Relaxed structures: LaAl0.5Sc0.5O3/K0.5Na0.5TaO3 on BaSn0.25Ti0.75O3(001)

Each layer is strained to the substrate's lattice, and an alloy is one ordered cell. In a superlattice, the layers' middles were held while the interfaces relaxed.

Bulk LaAl0.5Sc0.5O3, strained in its (001) plane, started from a⁻a⁻c⁺ tilts (LaAl0.5Sc0.5O3), relaxed in r2SCAN:
{"group": "P2_1/c", "cell": {"a": 5.697, "b": 5.697, "c": 9.577, "beta": 126.49}, "sites": [["Al", "2b", 0.5, 0, 0], ["La", "4e", 0.2454, 0.5292, 0.7505], ["O", "4e", 0.1924, 0.7122, 0.4597], ["O", "4e", 0.2467, 0.2291, 0.4584], ["O", "4e", 0.3399, 0.517, 0.262], ["Sc", "2c", 0, 0, 0.5]]}

Bulk LaAl0.5Sc0.5O3, strained in its (001) plane, started from a⁻a⁻c⁻ tilts (LaAl0.5Sc0.5O3), relaxed in r2SCAN:
{"group": "P-1", "cell": {"a": 5.526, "b": 5.555, "c": 5.587, "alpha": 92.62, "beta": 118.32, "gamma": 118.12}, "sites": [["Al", "1a", 0, 0, 0], ["La", "2i", 0.4957, 0.7539, 0.238], ["O", "2i", 0.0823, 0.2927, 0.8118], ["O", "2i", 0.0938, 0.8159, 0.8013], ["O", "2i", 0.4811, 0.24, 0.321], ["Sc", "1g", 0, 0.5, 0.5]]}

A superlattice of the two layers (6 Al, 5 K, 13 La, 6 Na, 72 O, 7 Sc and 11 Ta atoms), relaxed in r2SCAN:
120
Lattice="5.697 0 0 0 5.697 0 -0.0078 0 46.7306" pbc="T T T"
O 4.175 1.2 0.01
Sc 2.889 2.875 0.046
Ta 5.675 5.688 0.079
O 4.588 4.059 0.187
O 0.165 0.088 1.99
K 2.884 5.687 2.017
O 2.581 2.833 2.061
Na 0.115 2.867 2.203
O 4.272 1.444 3.907
Ta 2.949 2.854 3.931
O 4.284 4.265 3.877
Ta 0.109 0.017 4.001
O 1.389 4.294 4.032
O 1.383 1.443 4.08
K 2.884 0.003 5.94
O 2.844 2.865 5.936
O 5.634 5.689 5.94
Na 0.137 2.862 5.978
Ta 0 0 7.893
O 1.412 1.436 7.891
O 4.285 1.436 7.895
Ta 2.849 2.849 7.893
O 1.412 4.261 7.891
O 4.285 4.261 7.896
O 0.003 0 9.867
K 2.848 0 9.867
Na 0.002 2.85 9.867
O 2.845 2.848 9.867
Ta 0 0 11.84
O 1.412 1.436 11.842
O 4.285 1.436 11.838
Ta 2.849 2.849 11.84
O 1.412 4.261 11.842
O 4.285 4.261 11.838
O -0.003 0 13.813
K 2.849 0 13.813
Na -0.002 2.847 13.813
O 2.852 2.849 13.813
O 1.407 1.415 15.746
O 1.401 4.235 15.735
Ta 0.007 0.102 15.795
O 4.291 1.424 15.837
Ta 2.831 2.943 15.78
O 4.267 4.239 15.835
Na 0.005 3.058 17.639
K 2.843 0.054 17.733
O 2.682 2.822 17.754
O 0.124 5.614 17.762
O 4.304 1.4 19.568
O 4.292 4.26 19.592
Ta 2.883 2.954 19.723
Ta 5.68 0.099 19.763
O 1.485 1.352 19.919
O 1.495 4.286 19.949
O 3.191 2.724 21.596
O 5.393 5.65 21.672
La 2.832 0.157 21.882
Na 5.688 3.039 21.886
O 1.281 1.481 23.352
O 1.564 4.529 23.371
Al 0.035 0.001 23.622
Sc 2.813 2.865 23.638
O 4.18 1.209 23.864
O 4.447 4.233 23.893
O 0.414 0.096 25.465
La 5.652 2.706 25.476
O 2.411 2.952 25.64
La 2.867 5.552 25.565
O 4.058 1.322 27.149
O 4.382 4.057 27.154
Sc -0.003 0.015 27.47
Al 2.854 2.858 27.475
O 1.331 1.649 27.782
O 1.655 4.408 27.794
O 3.294 2.759 29.312
La 2.815 0.172 29.4
La 0.03 3.022 29.389
O 5.25 5.602 29.495
O 1.203 1.543 31.011
O 1.52 4.488 31.021
Al -0.003 0 31.331
Sc 2.846 2.849 31.331
O 4.171 1.209 31.641
O 4.488 4.154 31.651
O 0.44 0.097 33.164
La 5.664 2.682 33.252
O 2.401 2.945 33.348
La 2.874 5.531 33.26
O 4.051 1.305 34.861
O 4.367 4.058 34.871
Sc -0.004 0 35.181
Al 2.844 2.849 35.181
O 1.321 1.639 35.491
O 1.638 4.392 35.501
O 3.288 2.752 37.014
La 2.815 0.166 37.102
La 0.024 3.015 37.11
O 5.248 5.6 37.198
O 1.209 1.536 38.695
O 1.516 4.479 38.716
Al -0.003 0 39.009
Sc 2.844 2.845 39.018
O 4.177 1.212 39.329
O 4.48 4.156 39.342
O 0.443 0.097 40.825
La 5.668 2.678 40.927
La 2.88 5.528 40.928
O 2.4 2.916 41.026
O 4.364 4.048 42.522
O 4.055 1.296 42.558
Sc 0.01 5.669 42.806
Al 2.835 2.853 42.857
O 1.632 4.378 43.133
O 1.322 1.615 43.166
La 2.823 0.179 44.731
O 3.261 2.79 44.687
La -0.008 2.97 44.786
O 5.273 5.531 44.8
O 1.271 1.47 46.343
O 1.54 4.454 46.363
